Relaxed structures from a DFT study of Fe on Pt's site at the top of the slip by 1/6[11-2] on (111) in Pt (Fm-3m)

They can include metastable forms and reference structures, such as a clean host or a free molecule. Learned potentials proposed many of the starting structures, and made any amorphous part.

A guest at one site (FePt119, net moment 11.8 μB), relaxed in r2SCAN with the slip held:
120
Lattice="8.3613 -4.8274 0 0 9.6548 0 -0.1672 1.5126 22.8473" pbc="T T T"
Pt 5.552 -1.602 1.103
Pt 8.341 -1.597 1.097
Pt 1.417 0.819 1.139
Pt 4.157 0.819 1.139
Pt 6.95 0.819 1.103
Pt 2.787 3.191 1.14
Pt 5.595 3.231 1.097
Pt 1.389 5.609 1.104
Pt 4.185 5.609 1.104
Pt 6.986 5.647 1.103
Pt 2.787 8.021 1.096
Pt 0.022 8.053 1.103
Pt 4.161 -0.77 3.367
Pt 6.969 -0.805 3.369
Pt 0.043 1.609 3.368
Fe 2.787 1.607 3.364
Pt 5.531 1.609 3.368
Pt 1.415 3.988 3.369
Pt 4.159 3.988 3.369
Pt 6.967 4.023 3.369
Pt -0.001 6.437 3.369
Pt 2.787 6.438 3.37
Pt 5.576 6.437 3.37
Pt 1.414 8.886 3.368
Pt 6.989 -2.429 5.632
Pt 2.787 0.028 5.592
Pt 5.596 -0.012 5.637
Pt 1.419 2.399 5.593
Pt 4.155 2.399 5.593
Pt 6.947 2.398 5.631
Pt 0.024 4.819 5.632
Pt 5.55 4.819 5.632
Pt 2.787 4.852 5.639
Pt 1.389 7.265 5.632
Pt 4.186 7.266 5.632
Pt -0.022 9.642 5.637
Pt 5.58 -1.611 7.907
Pt 1.393 0.804 7.879
Pt 4.182 0.804 7.878
Pt 6.972 0.801 7.907
Pt 0.001 3.218 7.908
Pt 2.788 3.219 7.88
Pt 5.573 3.218 7.907
Pt 1.395 5.638 7.909
Pt 4.179 5.638 7.909
Pt 6.963 5.628 7.908
Pt -0.006 8.043 7.907
Pt 2.787 8.046 7.906
Pt 4.175 -0.805 10.201
Pt 6.958 -0.799 10.217
Pt 0.002 1.613 10.202
Pt 2.787 1.609 10.186
Pt 5.572 1.614 10.202
Pt 1.391 4.019 10.204
Pt 4.184 4.019 10.204
Pt 6.977 4.028 10.216
Pt 0.001 6.436 10.208
Pt 2.788 6.426 10.217
Pt 5.574 6.437 10.208
Pt 1.397 8.85 10.201
Pt 5.408 -1.705 12.545
Pt 8.196 -1.707 12.549
Pt 1.227 0.708 12.54
Pt 4.013 0.709 12.538
Pt 6.801 0.709 12.547
Pt 2.62 3.12 12.543
Pt 5.405 3.122 12.548
Pt 8.193 3.122 12.546
Pt 1.227 5.534 12.549
Pt 4.013 5.535 12.55
Pt 6.799 5.537 12.547
Pt 2.62 7.949 12.547
Pt 8.196 -3.316 14.847
Pt 4.014 -0.9 14.844
Pt 6.802 -0.901 14.846
Pt 2.62 1.512 14.848
Pt 5.406 1.512 14.846
Pt 8.194 1.513 14.846
Pt 6.799 3.926 14.846
Pt 2.619 6.341 14.849
Pt 5.407 6.34 14.846
Pt 1.226 8.755 14.844
Pt 1.227 3.926 14.852
Pt 4.012 3.926 14.851
Pt 6.801 -2.51 17.115
Pt 2.62 -0.094 17.116
Pt 5.406 -0.097 17.113
Pt 8.195 -0.097 17.118
Pt 1.227 2.318 17.123
Pt 4.013 2.318 17.123
Pt 6.8 2.317 17.115
Pt 2.62 4.73 17.123
Pt 5.406 4.73 17.118
Pt 8.195 4.731 17.114
Pt 1.226 7.144 17.115
Pt 4.014 7.144 17.115
Pt 5.406 -1.706 19.388
Pt 8.196 -1.707 19.396
Pt 1.227 0.712 19.395
Pt 4.014 0.712 19.395
Pt 6.805 0.705 19.381
Pt 2.62 3.122 19.411
Pt 5.405 3.12 19.396
Pt 8.194 3.121 19.387
Pt 1.229 5.534 19.396
Pt 4.011 5.533 19.396
Pt 6.796 5.532 19.382
Pt 2.62 7.955 19.381
Pt 8.192 -3.316 21.666
Pt 4.013 -0.906 21.665
Pt 6.798 -0.898 21.666
Pt 2.62 1.511 21.694
Pt 5.409 1.512 21.666
Pt 8.19 1.515 21.666
Pt 1.227 3.926 21.695
Pt 4.013 3.926 21.695
Pt 6.804 3.93 21.666
Pt 2.62 6.342 21.667
Pt 5.411 6.343 21.666
Pt 1.226 8.749 21.665

A guest at one site (FePt119, net moment 11.5 μB), relaxed in r2SCAN with the slip held:
120
Lattice="8.3613 -4.8274 0 0 9.6548 0 -0.1672 1.5126 22.8473" pbc="T T T"
Pt 5.573 -1.609 1.09
Pt 1.395 0.805 1.101
Pt 4.18 0.805 1.102
Pt 6.967 0.805 1.091
Pt 0.002 3.217 1.096
Pt 2.787 3.216 1.106
Pt 5.572 3.217 1.097
Pt 1.393 5.632 1.092
Pt 4.18 5.631 1.092
Pt 6.968 5.632 1.091
Pt 0.001 8.046 1.09
Pt 2.787 8.048 1.092
Pt 4.181 -0.802 3.378
Pt 6.973 -0.807 3.361
Pt 0.004 1.608 3.378
Pt 2.788 1.609 3.4
Pt 5.571 1.607 3.38
Pt 1.396 4.022 3.381
Pt 4.177 4.021 3.382
Pt 6.962 4.02 3.361
Pt 0 6.438 3.365
Pt 2.787 6.442 3.361
Pt 5.574 6.436 3.365
Pt 1.394 8.854 3.376
Pt 6.964 -2.409 5.639
Pt 5.572 0.001 5.646
Pt 6.971 2.419 5.642
Pt -0.006 4.83 5.642
Pt 2.787 4.823 5.649
Pt 5.579 4.828 5.643
Pt 1.395 7.236 5.639
Pt 4.179 7.235 5.641
Pt 0.002 9.657 5.643
Pt 2.788 0 5.68
Pt 1.394 2.414 5.681
Pt 4.18 2.413 5.686
Pt 5.553 -1.601 7.913
Pt 6.949 0.821 7.915
Pt -0.022 3.232 7.915
Pt 5.596 3.232 7.922
Pt 1.389 5.609 7.914
Pt 4.185 5.607 7.917
Pt 6.986 5.647 7.912
Pt 2.787 8.019 7.914
Pt 0.021 8.054 7.912
Pt 1.418 0.818 7.971
Pt 4.157 0.819 7.977
Pt 2.789 3.19 7.978
Pt 4.154 -0.773 10.208
Pt 6.961 -0.798 10.204
Pt 0.041 1.621 10.208
Fe 2.772 1.604 10.235
Pt 5.532 1.617 10.22
Pt 1.407 3.984 10.211
Pt 4.165 3.98 10.223
Pt 6.98 4.029 10.203
Pt 0.004 6.436 10.198
Pt 2.79 6.427 10.205
Pt 5.574 6.44 10.198
Pt 1.426 8.881 10.206
Pt 5.389 -1.704 12.535
Pt 8.181 -1.708 12.541
Pt 1.235 0.712 12.509
Pt 4.016 0.721 12.487
Pt 6.798 0.708 12.541
Pt 2.633 3.118 12.49
Pt 5.425 3.133 12.55
Pt 8.201 3.12 12.534
Pt 1.217 5.519 12.537
Pt 4.012 5.534 12.543
Pt 6.802 5.543 12.535
Pt 2.612 7.939 12.54
Pt 8.2 -3.313 14.834
Pt 4.01 -0.899 14.834
Pt 6.797 -0.902 14.839
Pt 2.625 1.514 14.812
Pt 5.403 1.513 14.836
Pt 8.193 1.513 14.843
Pt 1.227 3.922 14.836
Pt 4.011 3.923 14.838
Pt 6.804 3.929 14.842
Pt 2.617 6.337 14.841
Pt 5.406 6.339 14.843
Pt 1.229 8.758 14.833
Pt 6.801 -2.51 17.112
Pt 2.621 -0.095 17.101
Pt 5.405 -0.097 17.106
Pt 8.191 -0.095 17.116
Pt 1.228 2.318 17.103
Pt 4.012 2.317 17.105
Pt 6.801 2.319 17.114
Pt 2.619 4.73 17.111
Pt 5.409 4.731 17.116
Pt 8.197 4.732 17.105
Pt 1.227 7.144 17.111
Pt 4.013 7.141 17.114
Pt 5.406 -1.705 19.384
Pt 8.195 -1.705 19.387
Pt 1.229 0.709 19.379
Pt 4.011 0.709 19.38
Pt 6.798 0.709 19.385
Pt 2.619 3.121 19.386
Pt 5.406 3.122 19.387
Pt 8.195 3.123 19.384
Pt 1.227 5.534 19.389
Pt 4.013 5.533 19.39
Pt 6.803 5.536 19.385
Pt 2.62 7.948 19.383
Pt 8.195 -3.315 21.661
Pt 4.013 -0.901 21.658
Pt 6.801 -0.901 21.661
Pt 2.62 1.512 21.666
Pt 5.406 1.513 21.661
Pt 8.194 1.513 21.662
Pt 1.227 3.926 21.67
Pt 4.013 3.926 21.669
Pt 6.8 3.926 21.662
Pt 2.62 6.339 21.666
Pt 5.407 6.34 21.663
Pt 1.226 8.754 21.658

A guest at one site (FePt119, net moment 12.1 μB), relaxed in r2SCAN with the slip held:
120
Lattice="8.3613 -4.8274 0 0 9.6548 0 -0.1672 1.5126 22.8473" pbc="T T T"
Pt 5.581 -1.612 1.086
Pt 1.394 0.804 1.12
Pt 4.178 0.803 1.101
Pt 6.968 0.805 1.092
Pt 0.004 3.216 1.102
Pt 2.784 3.216 1.102
Pt 5.568 3.215 1.086
Pt 1.394 5.638 1.086
Pt 4.18 5.633 1.092
Pt 6.97 5.63 1.102
Pt -0.001 8.05 1.101
Pt 2.787 8.05 1.1
Pt 4.182 -0.805 3.372
Pt 6.963 -0.803 3.371
Pt 0 1.609 3.404
Pt 2.788 1.609 3.404
Pt 5.578 1.612 3.371
Pt 1.393 4.023 3.374
Pt 4.185 4.025 3.371
Pt 6.967 4.023 3.372
Pt 0 6.432 3.37
Pt 2.786 6.431 3.37
Pt 5.57 6.44 3.371
Pt 1.394 8.849 3.404
Pt 6.945 -2.4 5.646
Pt 4.203 2.427 5.647
Pt 6.994 2.425 5.649
Pt -0.005 4.801 5.65
Pt 5.597 4.844 5.65
Pt 1.394 7.215 5.645
Pt 4.155 7.25 5.649
Pt 2.76 0.015 5.694
Pt 5.551 0.017 5.65
Pt 1.393 2.382 5.696
Pt 2.792 4.799 5.651
Pt 0.028 9.672 5.695
Pt 5.567 -1.605 7.906
Fe 1.399 0.806 7.949
Pt 4.136 0.807 7.914
Pt 6.967 0.804 7.9
Pt 0.017 3.181 7.914
Pt 2.767 3.18 7.915
Pt 5.58 3.221 7.905
Pt 1.394 5.625 7.905
Pt 4.181 5.631 7.9
Pt 7.011 5.635 7.913
Pt 0.024 8.081 7.911
Pt 2.763 8.079 7.912
Pt 4.193 -0.813 10.208
Pt 6.984 -0.813 10.195
Pt 0.012 1.595 10.171
Pt 2.787 1.61 10.175
Pt 5.569 1.596 10.192
Pt 1.393 4.038 10.209
Pt 4.166 4.025 10.194
Pt 6.951 4.012 10.209
Pt -0.005 6.448 10.193
Pt 5.582 6.425 10.193
Pt 2.787 6.455 10.194
Pt 1.387 8.868 10.169
Pt 5.408 -1.705 12.539
Pt 8.195 -1.7 12.542
Pt 1.223 0.706 12.522
Pt 4.01 0.708 12.536
Pt 6.8 0.71 12.536
Pt 2.617 3.119 12.538
Pt 5.407 3.121 12.534
Pt 8.196 3.121 12.541
Pt 1.228 5.537 12.541
Pt 4.014 5.534 12.537
Pt 6.8 5.537 12.541
Pt 2.625 7.948 12.54
Pt 8.197 -3.316 14.838
Pt 4.016 -0.901 14.844
Pt 6.803 -0.902 14.843
Pt 2.617 1.511 14.837
Pt 5.404 1.511 14.837
Pt 8.194 1.514 14.841
Pt 1.227 3.928 14.848
Pt 4.011 3.924 14.839
Pt 6.798 3.925 14.841
Pt 2.621 6.342 14.842
Pt 5.41 6.34 14.84
Pt 1.227 8.756 14.837
Pt 6.802 -2.51 17.115
Pt 2.619 -0.096 17.11
Pt 5.407 -0.097 17.111
Pt 8.194 -0.095 17.116
Pt 1.226 2.318 17.115
Pt 4.012 2.317 17.112
Pt 6.799 2.316 17.109
Pt 2.621 4.732 17.115
Pt 5.407 4.73 17.111
Pt 8.194 4.731 17.11
Pt 1.226 7.145 17.111
Pt 4.015 7.143 17.111
Pt 5.407 -1.706 19.386
Pt 8.194 -1.706 19.393
Pt 1.226 0.708 19.389
Pt 4.013 0.708 19.385
Pt 6.8 0.708 19.385
Pt 2.62 3.122 19.392
Pt 5.407 3.121 19.385
Pt 8.194 3.122 19.383
Pt 1.226 5.535 19.388
Pt 4.014 5.535 19.385
Pt 6.801 5.535 19.386
Pt 2.619 7.95 19.383
Pt 8.195 -3.315 21.671
Pt 4.012 -0.901 21.661
Pt 6.802 -0.902 21.666
Pt 2.619 1.513 21.671
Pt 5.407 1.513 21.661
Pt 8.194 1.512 21.662
Pt 1.226 3.924 21.672
Pt 4.012 3.926 21.665
Pt 6.802 3.927 21.661
Pt 2.62 6.339 21.662
Pt 5.407 6.341 21.662
Pt 1.226 8.755 21.664

A guest at one site (FePt119, net moment 11.9 μB), relaxed in r2SCAN with the slip held:
120
Lattice="8.3613 -4.8274 0 0 9.6548 0 -0.1672 1.5126 22.8473" pbc="T T T"
Pt 5.571 -1.606 1.096
Pt 1.393 0.803 1.123
Pt 4.184 0.804 1.095
Pt 6.964 0.807 1.095
Pt 0 3.218 1.124
Pt 2.787 3.218 1.124
Pt 5.577 3.221 1.096
Pt 1.394 5.634 1.097
Pt 4.184 5.634 1.096
Pt 6.965 5.631 1.095
Pt 0 8.041 1.095
Pt 2.787 8.041 1.095
Pt 4.158 -0.796 3.378
Pt 6.947 -0.793 3.373
Pt 0.024 1.623 3.415
Pt 2.763 1.623 3.414
Pt 5.556 1.624 3.379
Pt 1.394 3.994 3.417
Pt 4.201 4.035 3.373
Pt 6.99 4.031 3.379
Pt -0.005 6.413 3.38
Pt 2.791 6.414 3.38
Pt 5.593 6.452 3.38
Pt 1.393 8.826 3.372
Pt 7.011 -2.414 5.641
Pt 2.766 0.037 5.64
Pt 5.574 0 5.641
Fe 1.394 2.414 5.647
Pt 4.138 2.414 5.641
Pt 6.967 2.413 5.642
Pt 0.021 4.79 5.642
Pt 2.766 4.792 5.643
Pt 5.574 4.828 5.643
Pt 1.393 7.241 5.642
Pt 4.181 7.242 5.642
Pt 0.021 9.69 5.641
Pt 5.593 -1.624 7.9
Pt 1.395 0.833 7.862
Pt 4.201 0.793 7.906
Pt 6.99 0.797 7.9
Pt 0.026 3.205 7.865
Pt 2.762 3.204 7.866
Pt 5.555 3.203 7.901
Pt 4.158 5.624 7.902
Pt 6.948 5.62 7.906
Pt 1.393 5.655 7.907
Pt -0.004 8.069 7.9
Pt 2.791 8.068 7.9
Pt 4.174 -0.807 10.207
Pt 6.954 -0.8 10.207
Pt 0.002 1.611 10.176
Pt 2.787 1.612 10.177
Pt 5.573 1.61 10.208
Pt 1.395 4.022 10.179
Pt 4.197 4.032 10.208
Pt 6.974 4.022 10.207
Pt -0.004 6.432 10.21
Pt 2.787 6.435 10.209
Pt 5.576 6.441 10.207
Pt 1.39 8.838 10.206
Pt 5.404 -1.703 12.547
Pt 8.194 -1.707 12.532
Pt 1.227 0.708 12.53
Pt 4.011 0.712 12.537
Pt 2.619 3.12 12.529
Pt 5.408 3.124 12.548
Pt 8.195 3.12 12.548
Pt 1.227 5.53 12.543
Pt 6.804 5.538 12.54
Pt 6.799 0.71 12.551
Pt 4.014 5.534 12.55
Pt 2.62 7.947 12.55
Pt 8.196 -3.315 14.84
Pt 4.016 -0.9 14.845
Pt 6.805 -0.903 14.845
Pt 2.619 1.513 14.839
Pt 5.407 1.511 14.845
Pt 8.195 1.513 14.849
Pt 1.226 3.926 14.843
Pt 4.008 3.924 14.845
Pt 6.798 3.927 14.844
Pt 2.619 6.341 14.849
Pt 5.407 6.339 14.846
Pt 1.226 8.757 14.843
Pt 6.802 -2.511 17.114
Pt 2.62 -0.096 17.111
Pt 5.408 -0.097 17.113
Pt 8.194 -0.096 17.121
Pt 1.227 2.318 17.115
Pt 4.012 2.317 17.113
Pt 6.8 2.317 17.115
Pt 2.619 4.731 17.12
Pt 5.406 4.73 17.114
Pt 8.194 4.731 17.111
Pt 1.226 7.145 17.116
Pt 4.014 7.144 17.115
Pt 5.407 -1.705 19.387
Pt 8.195 -1.705 19.395
Pt 1.226 0.71 19.387
Pt 4.012 0.708 19.385
Pt 6.801 0.707 19.39
Pt 2.619 3.122 19.394
Pt 5.406 3.122 19.387
Pt 8.194 3.121 19.386
Pt 1.226 5.534 19.396
Pt 4.013 5.535 19.391
Pt 6.802 5.535 19.386
Pt 2.62 7.949 19.386
Pt 8.194 -3.312 21.67
Pt 4.013 -0.901 21.663
Pt 6.803 -0.902 21.672
Pt 2.62 1.516 21.67
Pt 5.412 1.509 21.657
Pt 8.197 1.511 21.672
Pt 1.226 3.926 21.687
Pt 4.011 3.925 21.671
Pt 6.801 3.926 21.663
Pt 2.617 6.339 21.672
Pt 5.402 6.337 21.657
Pt 1.226 8.759 21.656

A guest at one site (FePt119, net moment 11.9 μB), relaxed in r2SCAN with the slip held:
120
Lattice="8.3613 -4.8274 0 0 9.6548 0 -0.1672 1.5126 22.8473" pbc="T T T"
Pt 5.575 -1.61 1.093
Fe 1.394 0.807 1.091
Pt 4.138 0.804 1.092
Pt 6.967 0.804 1.093
Pt 0.021 3.182 1.094
Pt 2.766 3.183 1.094
Pt 5.574 3.218 1.093
Pt 1.393 5.632 1.094
Pt 4.181 5.632 1.093
Pt 7.01 5.631 1.093
Pt 0.021 8.081 1.092
Pt 2.766 8.081 1.092
Pt 0.024 1.594 3.321
Pt 2.763 1.594 3.321
Pt 1.393 8.877 3.32
Pt 4.202 -0.817 3.365
Pt 6.991 -0.812 3.359
Pt 5.555 1.594 3.358
Pt 1.394 4.048 3.365
Pt 4.158 4.015 3.359
Pt 6.946 4.01 3.365
Pt 5.594 6.422 3.359
Pt -0.005 6.46 3.359
Pt 2.792 6.461 3.359
Pt 6.968 -2.413 5.638
Pt 2.787 0 5.61
Pt 5.578 -0.003 5.638
Pt 1.394 2.414 5.611
Pt 4.18 2.414 5.637
Pt 6.962 2.412 5.639
Pt 0.001 4.833 5.64
Pt 2.787 4.833 5.64
Pt 5.571 4.824 5.639
Pt 1.394 7.24 5.637
Pt 4.187 7.239 5.639
Pt 0 9.654 5.61
Pt 5.569 -1.606 7.916
Pt 1.394 0.805 7.888
Pt 4.177 0.806 7.901
Pt 6.967 0.804 7.91
Pt 0 3.215 7.903
Pt 2.787 3.215 7.903
Pt 5.579 3.221 7.915
Pt 1.393 5.626 7.916
Pt 4.181 5.632 7.91
Pt 6.972 5.634 7.902
Pt 0.003 8.047 7.901
Pt 2.784 8.047 7.901
Pt 4.179 -0.803 10.206
Pt 6.967 -0.805 10.212
Pt 0 1.61 10.206
Pt 2.788 1.611 10.204
Pt 5.575 1.609 10.208
Pt 1.394 4.022 10.211
Pt 4.182 4.023 10.211
Pt 6.969 4.022 10.206
Pt 0.001 6.435 10.209
Pt 2.786 6.436 10.209
Pt 5.574 6.436 10.209
Pt 1.393 8.853 10.202
Pt 5.408 -1.705 12.547
Pt 1.226 0.706 12.549
Pt 4.014 0.708 12.544
Pt 6.801 0.709 12.548
Pt 5.406 3.122 12.547
Pt 8.194 3.123 12.544
Pt 1.226 5.535 12.55
Pt 4.013 5.536 12.548
Pt 6.8 5.536 12.546
Pt 2.62 7.95 12.543
Pt 8.195 -1.707 12.552
Pt 2.619 3.12 12.551
Pt 4.013 -0.901 14.845
Pt 6.803 -0.902 14.85
Pt 5.405 1.513 14.846
Pt 8.193 1.513 14.847
Pt 4.01 3.925 14.849
Pt 6.801 3.926 14.846
Pt 2.621 6.34 14.846
Pt 5.408 6.341 14.847
Pt 1.227 8.755 14.848
Pt 8.196 -3.315 14.854
Pt 2.619 1.512 14.853
Pt 1.226 3.925 14.856
Pt 6.803 -2.512 17.124
Pt 2.62 -0.093 17.123
Pt 5.412 -0.1 17.109
Pt 8.197 -0.098 17.124
Pt 1.226 2.318 17.139
Pt 4.011 2.315 17.123
Pt 6.801 2.317 17.115
Pt 2.617 4.729 17.124
Pt 5.402 4.727 17.109
Pt 8.194 4.735 17.123
Pt 4.013 7.144 17.115
Pt 1.226 7.151 17.109
Pt 5.403 -1.703 19.39
Pt 8.194 -1.705 19.419
Pt 1.226 0.708 19.419
Pt 4.014 0.707 19.391
Pt 6.795 0.71 19.39
Pt 2.62 3.122 19.419
Pt 5.411 3.125 19.39
Pt 8.194 3.117 19.39
Pt 1.226 5.537 19.391
Pt 4.018 5.537 19.39
Pt 6.8 5.535 19.391
Pt 2.619 7.944 19.39
Pt 3.992 -0.893 21.673
Pt 6.781 -0.889 21.668
Pt -0.144 1.526 21.71
Pt 2.596 1.526 21.71
Pt 5.389 1.528 21.673
Pt 8.19 1.489 21.674
Pt 1.226 3.898 21.711
Pt 4.033 3.939 21.667
Pt 6.822 3.934 21.673
Pt 2.624 6.317 21.673
Pt 5.425 6.356 21.673
Pt 1.226 8.729 21.667
